Relaxed structures from a DFT study of an ordered monolayer of the alcohol C18H38O (R-OH → RO* + ½ H2, R = octadecyl) on bare Cu(111)

They can include metastable forms, forms that only their symmetry keeps from distorting, and reference structures, such as a clean host or a free molecule. Many lattices were held, and may come from another functional. Learned potentials proposed many of the starting structures, and made any amorphous part.

A slab (36 C, 28 Cu, 74 H and 2 O atoms), relaxed in rev-vdW-DF2 with the first 14 atoms held:
140
Lattice="-6.2938 6.5407 0 -3.7763 -2.1802 0 0 0 48" pbc="T T F"
Cu -3.776 -0.727 1
Cu -1.259 -0.727 1
Cu -5.035 1.453 1
Cu -2.518 1.453 1
Cu -8.811 3.634 1
Cu -6.294 3.634 1
Cu -3.776 3.634 1
Cu -2.518 -1.453 3.055
Cu -6.294 0.727 3.055
Cu -3.776 0.727 3.055
Cu -1.259 0.727 3.055
Cu -7.553 2.907 3.055
Cu -5.035 2.907 3.055
Cu -6.294 5.087 3.055
Cu -5.035 0.013 5.147
Cu -0.01 0.008 5.125
Cu -6.297 2.177 5.122
Cu -5.028 4.349 5.142
Cu -2.512 0.002 5.182
Cu -3.762 2.183 5.19
Cu -7.545 4.382 5.161
Cu -3.763 -0.732 7.181
Cu -5.001 1.474 7.22
Cu -8.82 3.636 7.167
Cu -6.304 3.655 7.206
Cu -3.805 3.676 7.247
Cu -2.55 1.488 7.261
Cu -7.544 5.751 7.326
O -1.263 0.793 8.668
O -6.209 2.097 8.701
H -5.347 3.705 9.699
H -4.178 0.059 9.867
C -5.866 2.753 9.929
C -4.602 -0.957 9.969
H -7.854 3.53 10.194
H -3.782 -1.627 10.3
H -5.143 2.117 10.478
H -2.804 1.795 10.56
C -7.072 3.038 10.808
C -1.944 1.255 11.003
H -2.28 0.226 11.229
H -7.496 2.086 11.176
H -6.393 4.931 11.601
H -4.915 0.799 12.019
C -6.685 3.934 11.986
C -5.275 -0.211 12.284
H -5.78 3.522 12.476
H -8.699 4.491 12.56
H -4.401 -0.733 12.722
H -3.508 2.516 12.875
C -7.781 4.092 13.036
C -2.593 2.105 13.346
H -8.054 3.095 13.434
H -2.871 1.106 13.731
H -7.145 6.014 13.794
H -5.711 1.837 14.106
C -7.37 5.006 14.19
C -5.961 0.836 14.507
H -6.42 4.635 14.625
H -3.08 -1.069 14.862
H -5.026 0.454 14.963
H -4.193 3.526 15.136
C -8.418 5.118 15.295
C -3.251 3.163 15.593
H -8.627 4.112 15.707
H -1.496 0.518 16.012
H -3.486 2.169 16.018
H -6.407 2.934 16.292
C -1.706 -0.487 16.427
C -6.617 1.934 16.719
H -7.041 5.701 16.857
H -3.708 -0.026 17.108
H -5.66 1.59 17.159
H -4.844 4.592 17.389
C -2.745 -0.366 17.54
C -7.662 2.068 17.827
H -2.946 -1.368 17.965
H -2.125 1.587 18.231
H -4.094 3.249 18.256
H -7.047 4.024 18.519
C -2.328 0.586 18.658
C -7.248 3.023 18.947
H -1.366 0.245 19.089
H -4.33 1.045 19.339
H -6.286 2.685 19.38
H -5.473 5.669 19.629
C -3.365 0.712 19.772
C -8.287 3.148 20.062
H -3.561 -0.288 20.205
H -2.752 2.672 20.452
H -4.714 4.327 20.488
H -7.673 5.104 20.756
C -2.952 1.673 20.885
C -7.874 4.103 21.182
H -1.989 1.338 21.319
H -4.956 2.13 21.561
H -6.913 3.764 21.616
H -3.584 -1.979 21.861
C -3.991 1.801 21.997
C -8.915 4.227 22.295
H -4.186 0.803 22.433
H -7.16 1.586 22.671
H -5.337 5.407 22.726
H -2.014 -0.353 22.981
C -3.582 2.768 23.107
C -8.505 5.187 23.413
H -2.619 2.436 23.544
H -5.586 3.229 23.781
H -7.541 4.855 23.847
H -4.216 -0.897 24.091
C -4.623 2.896 24.217
C -3.251 -1.228 24.526
H -4.822 1.897 24.65
H -7.791 2.678 24.901
H -9.741 4.313 24.959
H -2.645 0.735 25.205
C -4.212 3.857 25.332
C -2.843 -0.264 25.639
H -7.024 1.342 25.763
H -6.21 4.327 26.02
H -1.881 -0.596 26.075
H -4.847 0.196 26.315
C -5.249 3.978 26.448
C -3.884 -0.137 26.752
H -5.455 2.975 26.866
H -8.396 3.741 27.15
H -4.081 -1.135 27.186
H -3.265 1.82 27.424
C -4.823 4.92 27.574
C -3.472 0.827 27.865
H -7.637 2.39 27.992
H -2.516 0.487 28.303
H -6.822 5.398 28.313
H -5.484 1.312 28.567
C -5.852 5.038 28.697
C -4.517 0.967 28.972
H -6.031 4.062 29.179
H -4.697 0.002 29.474
H -9.294 3.562 29.477
H -4.197 1.691 29.738

A slab (36 C, 28 Cu, 74 H and 2 O atoms), relaxed in rev-vdW-DF2 with the first 14 atoms held:
140
Lattice="-6.2938 6.5407 0 -3.7763 -2.1802 0 0 0 48" pbc="T T F"
Cu -3.776 -0.727 1
Cu -1.259 -0.727 1
Cu -5.035 1.453 1
Cu -2.518 1.453 1
Cu -8.811 3.634 1
Cu -6.294 3.634 1
Cu -3.776 3.634 1
Cu -2.518 -1.453 3.055
Cu -6.294 0.727 3.055
Cu -3.776 0.727 3.055
Cu -1.259 0.727 3.055
Cu -7.553 2.907 3.055
Cu -5.035 2.907 3.055
Cu -6.294 5.087 3.055
Cu -5.041 0.004 5.143
Cu -0.008 0.004 5.117
Cu -6.291 2.18 5.128
Cu -5.032 4.341 5.146
Cu -2.51 -0.007 5.171
Cu -3.767 2.175 5.187
Cu -7.533 4.373 5.167
Cu -8.82 3.633 7.143
Cu -3.767 -0.735 7.172
Cu -5.012 1.458 7.23
Cu -3.766 3.648 7.213
Cu -2.559 1.478 7.259
Cu -6.277 3.671 7.269
Cu -7.55 5.746 7.304
O -1.267 0.763 8.646
O -6.405 2.279 8.733
H -8.196 2.745 9.672
H -4.28 0.075 9.846
C -4.644 -0.965 9.948
C -7.159 2.452 9.941
H -3.789 -1.586 10.288
H -6.479 4.455 10.328
H -7.223 1.474 10.457
H -2.897 1.619 10.496
C -6.591 3.503 10.883
C -1.993 1.195 10.972
H -5.582 3.202 11.221
H -2.236 0.157 11.263
H -8.509 4.042 11.707
H -5.114 0.869 11.843
C -7.524 3.702 12.08
C -5.39 -0.144 12.193
H -7.709 2.726 12.568
H -6.801 5.665 12.649
H -4.475 -0.558 12.66
H -3.635 2.539 12.779
C -7.024 4.693 13.13
C -2.705 2.167 13.254
H -6.065 4.336 13.552
H -2.954 1.172 13.668
H -2.69 -1.268 13.826
H -5.81 1.917 13.95
C -8.033 4.903 14.259
C -6.077 0.934 14.383
H -8.276 3.926 14.719
H -1.013 0.304 14.888
H -5.151 0.558 14.86
H -4.3 3.689 14.979
C -1.276 -0.669 15.346
C -3.372 3.314 15.454
H -6.634 5.493 15.802
H -3.637 2.338 15.902
H -3.254 -0.069 15.976
H -6.444 3.074 16.103
C -2.321 -0.449 16.439
C -6.717 2.101 16.556
H -2.588 -1.422 16.893
H -5.79 1.722 17.03
H -1.6 1.489 17.082
H -4.927 4.89 17.163
C -1.876 0.518 17.535
C -7.777 2.325 17.634
H -0.949 0.135 18.007
H -3.86 1.127 18.14
H -4.276 3.533 18.087
H -7.051 4.259 18.28
C -2.935 0.744 18.614
C -7.331 3.289 18.733
H -3.211 -0.228 19.066
H -6.406 2.902 19.205
H -5.995 0.501 19.263
H -9.313 3.905 19.341
C -2.496 1.709 19.714
C -8.388 3.519 19.812
H -1.571 1.326 20.189
H -4.484 2.315 20.314
H -4.89 4.729 20.266
H -7.664 5.454 20.457
C -3.559 1.933 20.789
C -7.942 4.484 20.91
H -3.834 0.96 21.24
H -6.626 1.692 21.442
H -7.017 4.098 21.382
H -3.633 -1.447 21.517
C -3.123 2.898 21.892
C -9 4.711 21.989
H -5.973 0.336 22.365
H -9.276 3.74 22.443
H -5.112 3.497 22.495
H -1.991 0.109 22.632
C -4.186 3.114 22.968
C -2.264 -0.863 23.086
H -4.46 2.14 23.415
H -7.253 2.87 23.631
H -7.63 5.296 23.556
H -4.249 -0.258 23.698
C -7.529 1.894 24.075
C -3.321 -0.641 24.167
H -6.604 1.509 24.55
H -3.593 -1.613 24.618
H -5.74 4.681 24.675
H -2.608 1.297 24.816
C -4.818 4.287 25.149
C -2.875 0.322 25.266
H -5.101 3.31 25.584
H -1.942 -0.059 25.726
H -7.874 4.03 25.838
H -4.856 0.917 25.904
C -8.162 3.052 26.269
C -3.921 0.535 26.359
H -7.246 2.654 26.749
H -4.185 -0.44 26.809
H -6.367 5.858 26.851
H -3.221 2.473 27.006
C -5.462 5.441 27.334
C -3.466 1.495 27.459
H -5.764 4.459 27.74
H -2.522 1.122 27.897
H -8.507 5.168 28.111
H -5.453 2.067 28.163
C -8.804 4.173 28.48
C -4.499 1.687 28.568
H -7.939 3.748 29.018
H -4.716 0.734 29.079
H -9.616 4.314 29.212
H -4.148 2.404 29.327

A slab (36 C, 28 Cu, 74 H and 2 O atoms), relaxed in rev-vdW-DF2 with the first 14 atoms held:
140
Lattice="-6.2938 6.5407 0 -3.7763 -2.1802 0 0 0 48" pbc="T T F"
Cu -3.776 -0.727 1
Cu -1.259 -0.727 1
Cu -5.035 1.453 1
Cu -2.518 1.453 1
Cu -8.811 3.634 1
Cu -6.294 3.634 1
Cu -3.776 3.634 1
Cu -2.518 -1.453 3.055
Cu -6.294 0.727 3.055
Cu -3.776 0.727 3.055
Cu -1.259 0.727 3.055
Cu -7.553 2.907 3.055
Cu -5.035 2.907 3.055
Cu -6.294 5.087 3.055
Cu -5.009 -0.004 5.14
Cu -2.513 -0.011 5.136
Cu -6.302 2.192 5.138
Cu -3.771 2.204 5.136
Cu -3.79 -2.164 5.183
Cu -5.047 4.341 5.171
Cu -7.545 4.368 5.16
Cu -2.485 1.497 7.142
Cu -4.995 1.458 7.16
Cu -8.853 3.615 7.156
Cu -3.766 -0.673 7.323
Cu -6.317 3.636 7.303
Cu -3.767 3.593 7.262
Cu -7.541 5.818 7.276
O -6.909 2.465 8.83
O -2.457 -0.539 8.866
H -1.878 1.449 9.293
H -8.824 3.153 9.392
C -2.164 0.496 9.813
C -7.899 2.705 9.841
H -4.171 1.183 10.209
H -4.431 3.909 10.264
H -1.258 0.192 10.378
H -7.108 4.591 10.475
C -3.297 0.803 10.776
C -7.407 3.632 10.934
H -3.615 -0.13 11.274
H -6.342 0.592 11.311
H -6.505 3.195 11.401
H -9.395 4.264 11.483
C -2.848 1.831 11.82
C -8.493 3.863 11.986
H -1.925 1.463 12.31
H -4.807 2.518 12.426
H -5.02 5.073 12.424
H -1.48 -0.756 12.67
C -3.89 2.119 12.899
C -8.076 4.814 13.105
H -4.188 1.169 13.381
H -6.898 1.875 13.492
H -7.171 4.415 13.604
H -3.785 -1.116 13.652
C -3.404 3.097 13.968
C -2.873 -1.501 14.151
H -6.252 0.524 14.427
H -5.363 3.753 14.604
H -9.456 4.068 14.594
H -2.179 0.437 14.817
C -4.436 3.358 15.064
C -2.458 -0.537 15.261
H -4.721 2.397 15.533
H -7.46 3.112 15.68
H -7.831 5.622 15.746
H -4.453 0.064 15.848
C -7.738 2.147 16.145
C -3.531 -0.32 16.328
H -6.809 1.757 16.606
H -3.809 -1.294 16.773
H -5.93 4.961 16.775
H -2.821 1.615 16.99
C -5.002 4.57 17.237
C -3.098 0.64 17.436
H -5.282 3.603 17.697
H -2.174 0.254 17.909
H -8.043 4.325 17.872
H -5.083 1.249 18.043
C -8.317 3.355 18.328
C -4.159 0.859 18.514
H -7.387 2.968 18.79
H -4.437 -0.115 18.959
H -6.517 6.15 18.955
H -3.436 2.79 19.176
C -5.587 5.764 19.418
C -3.715 1.816 19.621
H -5.86 4.792 19.872
H -2.348 -1.02 20.064
H -2.79 1.425 20.089
H -5.698 2.424 20.236
C -8.911 4.546 20.515
C -4.771 2.035 20.704
H -7.979 4.163 20.976
H -0.82 0.79 21.144
H -5.048 1.061 21.15
H -4.055 3.969 21.366
C -3.667 -1.778 21.605
C -4.327 2.992 21.81
H -6.455 5.967 22.051
H -2.946 0.153 22.266
H -3.398 2.605 22.275
H -6.308 3.596 22.432
C -3.217 -0.824 22.71
C -5.381 3.204 22.896
H -2.287 -1.212 23.171
H -5.197 -0.223 23.341
H -5.657 2.226 23.334
H -8.438 2.951 23.575
C -4.267 -0.612 23.8
C -4.938 4.151 24.011
H -0.761 0.591 24.243
H -3.546 1.318 24.464
H -4.012 3.758 24.476
H -6.919 4.759 24.627
C -3.813 0.339 24.907
C -5.998 4.356 25.092
H -2.88 -0.049 25.359
H -6.284 3.374 25.516
H -5.785 0.947 25.557
H -9.047 4.088 25.804
C -4.855 0.547 26.005
C -5.56 5.286 26.224
H -5.129 -0.432 26.441
H -4.125 2.466 26.676
H -8.421 2.699 26.698
H -1.247 -0.634 26.815
C -4.387 1.487 27.116
C -6.635 5.485 27.292
H -3.45 1.093 27.553
H -6.937 4.499 27.689
H -6.365 2.087 27.82
H -3.39 -1.334 28.086
C -5.421 1.685 28.224
C -6.199 6.386 28.446
H -5.657 0.731 28.724
H -5.059 2.387 28.992
H -9.107 3.779 28.975
H -0.714 -0.025 29.183

A slab (18 C, 16 Cu, 37 H and 1 O atoms), relaxed in rev-vdW-DF2 with the first 8 atoms held:
72
Lattice="-2.5175 4.3604 0 -3.7763 -2.1802 0 0 0 48" pbc="T T F"
Cu -3.776 -0.727 1
Cu -1.259 -0.727 1
Cu -5.035 1.453 1
Cu -2.518 1.453 1
Cu -2.517 -1.454 3.055
Cu -3.776 0.727 3.055
Cu -1.259 0.727 3.055
Cu -2.517 2.907 3.055
Cu -2.504 0.017 5.122
Cu -3.755 2.18 5.123
Cu -5.019 0.009 5.165
Cu -6.25 2.203 5.172
Cu -3.748 3.648 7.143
Cu -2.472 1.479 7.194
Cu -3.745 -0.768 7.265
Cu -5.055 1.496 7.274
O -3.716 0.746 8.628
H -3.162 2.945 9.923
C -3.454 0.823 10.031
H -2.401 0.526 10.205
H -4.772 2.462 10.502
H -4.101 0.089 10.556
C -3.694 2.223 10.577
H -0.539 0.165 11.949
C -3.202 2.37 12.019
H -2.115 2.165 12.052
C -3.471 3.747 12.622
H -2.045 -0.434 12.661
H -3.675 1.595 12.656
H -4.106 -0.456 13.966
H -5.552 1.604 13.965
C -2.873 3.922 14.018
C -0.665 0.918 14.649
H -1.762 1.038 14.743
H -3.245 3.116 14.681
H -2.687 -1.148 15.91
C -3.786 -1.064 16.016
H -3.854 1.098 15.981
C -4.131 0.273 16.668
H -0.31 0.29 16.691
H -5.228 0.346 16.799
H -2.345 0.426 17.88
C -3.442 0.49 18.015
H -3.535 2.652 17.98
H -3.709 -0.339 18.701
C -3.795 1.824 18.67
H -4.891 1.885 18.813
H -1.998 1.982 19.867
H -0.663 -0.151 19.977
C -3.095 2.047 20.01
H -3.355 1.22 20.701
C -3.442 3.382 20.666
H -2.021 -0.914 20.809
H -5.423 1.355 21.864
H -4.075 -0.778 21.995
C -2.743 3.599 22.007
C -0.574 0.568 22.672
H -3.003 2.767 22.692
H -1.672 0.637 22.802
H -5.086 2.859 23.896
C -3.665 -1.416 24.024
H -3.684 0.749 24.036
C -3.995 -0.085 24.697
H -0.177 -0.067 24.699
H -1.317 2.193 24.803
H -2.241 -0.033 25.956
C -3.336 0.08 26.066
H -3.325 2.262 26.098
H -3.661 -0.746 26.726
C -3.649 1.419 26.731
H -4.732 1.534 26.903
H -3.142 1.516 27.704

A slab (18 C, 16 Cu, 37 H and 1 O atoms), relaxed in rev-vdW-DF2 with the first 8 atoms held:
72
Lattice="5.035 0 0 2.5175 4.3604 0 0 0 48" pbc="T T F"
Cu 2.518 1.453 1
Cu 5.035 1.453 1
Cu 3.776 3.634 1
Cu 6.294 3.634 1
Cu 1.259 0.727 3.055
Cu 3.776 0.727 3.055
Cu 2.518 2.907 3.055
Cu 5.035 2.907 3.055
Cu 2.533 0.003 5.114
Cu 5.03 0.006 5.125
Cu 3.784 2.171 5.112
Cu 1.262 2.183 5.196
Cu 3.788 3.634 7.103
Cu 2.504 1.464 7.215
Cu 5.081 1.477 7.255
Cu 6.309 3.593 7.267
O 3.78 0.748 8.64
C 3.583 0.93 10.045
H 4.219 4.264 9.967
H 3.207 1.957 10.214
H 4.563 0.846 10.559
H 5.559 3.265 10.564
C 5.117 4.279 10.618
H 2.881 3.485 12.044
C 2.2 0.269 12.053
H 1.725 1.269 12.057
H 3.107 0.365 12.681
C 3.764 3.625 12.698
H 4.255 2.633 12.759
H 5.319 0.681 14.017
H 6.507 2.885 14.074
C 3.295 4.052 14.089
C 2.337 3.059 14.745
H 4.174 4.204 14.745
H 2.839 2.077 14.848
H 3.843 0.138 16.007
H 5.049 2.337 16.086
C 6.863 3.516 16.113
C 5.902 2.525 16.767
H 2.689 3.693 16.786
H 1.375 1.547 16.888
H 4.865 3.97 18.001
H 3.563 1.808 18.088
C 5.373 2.992 18.123
C 4.41 2.002 18.774
H 6.224 3.182 18.805
H 4.92 1.026 18.903
H 3.367 3.453 19.995
H 2.054 1.3 20.091
C 3.872 2.475 20.124
C 2.903 1.49 20.776
H 4.719 2.665 20.811
H 3.408 0.511 20.906
H 1.866 2.946 21.997
H 0.551 0.794 22.111
C 2.371 1.968 22.126
C 1.406 0.985 22.789
H 3.222 2.16 22.808
H 1.911 0.007 22.917
H 5.412 2.445 24.011
C 0.887 1.47 24.142
H 4.101 0.296 24.16
C 4.968 0.489 24.822
H 1.745 1.669 24.812
H 2.957 3.871 24.944
H 3.952 1.943 26.059
C 4.468 0.972 26.184
H 5.162 4.135 26.236
H 5.335 1.172 26.84
C 6.047 4.336 26.863
H 6.553 3.371 27.035
H 3.175 0.346 27.837

A slab (18 C, 16 Cu, 37 H and 1 O atoms), relaxed in rev-vdW-DF2 with the first 8 atoms held:
72
Lattice="5.035 0 0 2.5175 4.3604 0 0 0 48" pbc="T T F"
Cu 2.518 1.453 1
Cu 5.035 1.453 1
Cu 3.776 3.634 1
Cu 6.294 3.634 1
Cu 1.259 0.727 3.055
Cu 3.776 0.727 3.055
Cu 2.518 2.907 3.055
Cu 5.035 2.907 3.055
Cu 1.265 2.187 5.117
Cu 3.767 2.184 5.109
Cu 2.515 4.348 5.121
Cu 5.035 4.357 5.193
Cu 5.031 1.452 7.103
Cu 2.51 1.423 7.221
Cu 3.804 3.646 7.235
Cu 6.257 3.655 7.271
O 2.542 2.884 8.647
C 2.765 2.667 10.044
H 4.559 3.834 10.013
H 3.241 1.674 10.172
H 0.629 0.356 10.627
H 1.784 2.633 10.561
C 3.66 3.735 10.656
H 3.39 0.171 12.053
H 4.568 2.382 12.071
C 4.08 3.377 12.083
C 2.518 0.025 12.72
H 3.184 3.263 12.725
H 2.023 1.014 12.792
H 6.026 2.968 14.017
H 4.828 0.768 14.065
C 5.527 3.955 14.102
C 3.973 0.589 14.747
H 4.66 3.794 14.771
H 3.47 1.57 14.86
H 2.492 3.512 15.988
C 4.501 0.129 16.106
H 1.276 1.316 16.07
C 5.464 1.122 16.756
H 6.167 4.302 16.789
H 4.954 2.097 16.885
H 3.996 4.033 17.973
C 0.968 0.647 18.105
H 2.775 1.838 18.072
H 5.156 0.45 18.791
C 1.931 1.635 18.76
H 6.455 2.608 18.9
H 2.988 0.179 19.962
C 2.476 1.151 20.104
H 4.282 2.343 20.076
H 1.632 0.946 20.791
C 3.438 2.137 20.763
H 2.925 3.108 20.907
H 4.495 0.676 21.961
C 3.982 1.648 22.105
H 5.791 2.838 22.088
H 3.137 1.441 22.79
C 4.943 2.632 22.77
H 4.43 3.605 22.911
H 0.956 1.171 23.974
C 5.476 2.141 24.116
H 2.252 3.329 24.128
H 4.624 1.931 24.791
C 6.427 3.124 24.795
H 5.914 4.097 24.928
H 2.421 1.665 26.015
C 1.905 2.635 26.15
H 3.726 3.837 26.201
H 6.078 2.428 26.811
C 2.845 3.627 26.83
H 4.855 0.228 27.015
H 3.207 3.248 27.799

A slab (18 C, 20 Cu, 37 H and 1 O atoms), relaxed in rev-vdW-DF2 with the first 10 atoms held:
76
Lattice="-5.035 4.3604 0 -3.7763 -2.1802 0 0 0 48" pbc="T T F"
Cu -3.776 -0.727 1
Cu -1.259 -0.727 1
Cu -7.552 1.453 1
Cu -5.035 1.453 1
Cu -2.518 1.453 1
Cu -2.518 -1.453 3.055
Cu -6.294 0.727 3.055
Cu -3.776 0.727 3.055
Cu -1.259 0.727 3.055
Cu -5.035 2.907 3.055
Cu -5.02 -0.033 5.148
Cu -2.521 -0.031 5.139
Cu -6.308 2.16 5.146
Cu -3.78 2.18 5.154
Cu -5.04 4.333 5.197
Cu -5.023 1.426 7.196
Cu -2.519 1.448 7.191
Cu -6.273 3.628 7.226
Cu -3.831 -0.702 7.288
Cu -7.541 1.358 7.322
O -2.504 -1.444 8.652
H -2.022 0.85 9.821
C -2.4 -1.247 10.07
H -3.72 0.448 10.122
C -2.686 0.204 10.434
H -6.414 2.822 10.391
H -8.152 2.434 10.576
H -5.938 0.465 11.567
C -2.495 0.537 11.914
H -3.844 2.229 11.918
H -1.454 0.308 12.218
C -2.798 2.007 12.213
H -3.145 -0.109 12.537
H -6.041 2.325 13.307
C -6.366 0.216 13.676
H -7.719 1.905 13.68
H -5.318 -0.002 13.968
C -6.669 1.687 13.961
H -3.223 1.759 14.324
H -1.096 -0.167 15.049
H -2.768 -0.592 15.44
C -6.444 2.084 15.421
C -1.714 -0.807 15.71
H -5.393 1.867 15.7
H -7.068 1.443 16.076
H -4.937 -0.482 16.784
C -1.475 -0.409 17.166
H -2.831 1.276 17.179
C -1.778 1.062 17.449
H -5.456 3.737 17.436
H -2.092 -1.047 17.829
H -4.987 1.392 18.508
C -5.313 -0.71 18.902
H -6.662 0.982 18.899
H -4.261 -0.926 19.175
C -5.611 0.764 19.174
H -2.157 0.841 19.57
H -5.028 3.277 20.238
C -5.372 1.175 20.627
H -6.707 2.879 20.623
H -4.322 0.95 20.903
C -5.658 2.651 20.9
H -6 0.551 21.293
H -3.796 -1.385 21.994
H -1.706 0.409 22.355
C -5.422 3.053 22.356
C -0.663 0.168 22.642
H -4.376 2.817 22.635
H -6.058 2.428 23.014
H -3.837 0.496 23.764
C -4.214 -1.626 24.105
H -5.529 0.116 24.151
C -4.484 -0.148 24.384
H -8.208 2.486 24.387
H -1.085 -0.071 24.749
H -4.301 0.108 25.439

A slab (18 C, 20 Cu, 37 H and 1 O atoms), relaxed in rev-vdW-DF2 with the first 10 atoms held:
76
Lattice="-5.035 4.3604 0 -3.7763 -2.1802 0 0 0 48" pbc="T T F"
Cu -3.776 -0.727 1
Cu -1.259 -0.727 1
Cu -7.552 1.453 1
Cu -5.035 1.453 1
Cu -2.518 1.453 1
Cu -2.518 -1.453 3.055
Cu -6.294 0.727 3.055
Cu -3.776 0.727 3.055
Cu -1.259 0.727 3.055
Cu -5.035 2.907 3.055
Cu -2.523 -0.006 5.129
Cu -5.034 4.338 5.111
Cu -5.065 -0.017 5.189
Cu -6.278 2.148 5.159
Cu -3.785 2.149 5.158
Cu -3.778 -0.793 7.154
Cu -7.549 1.477 7.193
Cu -6.289 3.619 7.191
Cu -2.509 1.418 7.301
Cu -5.061 1.47 7.322
O -3.755 1.408 8.857
H -4.268 -0.59 9.262
H -1.795 -0.183 9.686
C -3.878 0.322 9.785
C -2.576 -0.06 10.467
H -4.656 0.588 10.528
H -8.041 2.187 10.526
H -2.238 0.757 11.131
C -2.719 -1.372 11.238
H -5.654 2.476 11.254
H -3.555 -1.29 11.96
C -6.487 2.563 11.978
H -3.165 2.633 12.006
C -6.662 1.244 12.729
H -6.189 3.356 12.69
H -4.564 0.711 12.832
H -7.522 1.331 13.422
C -5.428 0.807 13.518
H -2.145 0.881 13.56
H -5.149 1.604 14.235
C -5.627 -0.506 14.274
H -3.541 -1.078 14.356
H -2.706 1.779 14.97
C -4.393 -0.959 15.054
H -6.181 3.484 15.119
H -4.09 -0.162 15.76
C -0.828 -0.083 15.823
H -7.559 1.501 15.877
H -1.67 0.041 16.531
C -4.624 3.811 16.586
H -5.164 1.716 16.666
H -8.078 2.427 17.285
H -2.757 1.915 17.412
C -4.837 2.512 17.363
C -3.596 2.044 18.123
H -5.675 2.644 18.076
H -4.115 -0.055 18.195
H -7.049 0.659 18.822
C -3.809 0.744 18.898
H -1.72 0.182 18.987
H -4.661 0.868 19.594
C -2.577 0.287 19.68
H -8.101 2.541 19.713
C -2.785 -1.027 20.433
H -2.284 1.077 20.398
H -5.728 2.792 20.553
H -3.65 -0.926 21.116
H -7.099 0.783 21.228
C -6.598 2.882 21.232
H -1.293 -0.692 21.964
C -6.81 1.557 21.963
H -4.71 0.965 22.087
H -7.672 1.655 22.648
C -5.586 1.083 22.747
H -5.772 0.112 23.235
H -5.311 1.806 23.533

A slab (18 C, 20 Cu, 37 H and 1 O atoms), relaxed in rev-vdW-DF2 with the first 10 atoms held:
76
Lattice="-5.035 4.3604 0 -3.7763 -2.1802 0 0 0 48" pbc="T T F"
Cu -3.776 -0.727 1
Cu -1.259 -0.727 1
Cu -7.552 1.453 1
Cu -5.035 1.453 1
Cu -2.518 1.453 1
Cu -2.518 -1.453 3.055
Cu -6.294 0.727 3.055
Cu -3.776 0.727 3.055
Cu -1.259 0.727 3.055
Cu -5.035 2.907 3.055
Cu -2.519 -0.027 5.13
Cu -6.27 2.136 5.142
Cu -3.776 2.135 5.137
Cu -5.031 4.349 5.142
Cu -5.037 -0.032 5.19
Cu -7.546 1.421 7.184
Cu -2.492 1.427 7.218
Cu -6.274 3.58 7.173
Cu -3.762 -0.841 7.273
Cu -5.081 1.456 7.313
O -3.722 0.655 8.64
H -1.452 -0.013 9.795
H -2.59 -1.351 10.019
C -3.492 0.601 10.054
C -2.337 -0.335 10.383
H -3.276 1.627 10.414
H -4.423 0.259 10.55
H -4.957 3.379 11.539
H -6.07 2.026 11.767
C -1.974 -0.387 11.867
C -5.826 3.042 12.138
H -1.73 0.631 12.229
H -2.85 -0.721 12.459
H -3.368 2.411 13.274
H -4.458 1.036 13.489
C -5.431 2.964 13.614
C -4.232 2.052 13.868
H -5.204 3.981 13.988
H -6.295 2.61 14.21
H -1.761 1.437 14.986
H -2.831 0.048 15.206
C -3.829 1.965 15.341
C -2.617 1.067 15.585
H -3.614 2.982 15.723
H -4.686 1.594 15.937
H -3.912 -1.708 16.709
H -6.232 3.437 16.924
C -2.209 0.985 17.056
C -0.991 0.097 17.304
H -5.778 -0.176 17.437
H -3.063 0.61 17.653
H -7.326 1.675 18.435
H -4.618 2.465 18.656
C -0.588 0.017 18.775
C -4.408 3.486 19.03
H -4.156 -1.144 19.155
H -1.444 -0.355 19.371
H -5.717 0.689 20.187
H -3.027 1.492 20.412
C -4.012 3.416 20.504
C -6.586 0.335 20.777
H -7.574 2.257 20.875
H -4.877 3.059 21.096
H -4.133 -0.291 21.959
H -1.456 0.523 22.185
C -6.203 0.276 22.255
C -5.009 -0.633 22.545
H -5.981 1.299 22.617
H -3.298 2.112 22.846
H -2.556 -1.293 23.748
C -4.634 -0.688 24.027
H -4.937 3.892 23.993
C -3.451 -1.615 24.305
H -4.401 0.334 24.38
H -1.736 1.162 24.612
H -3.19 -1.639 25.373
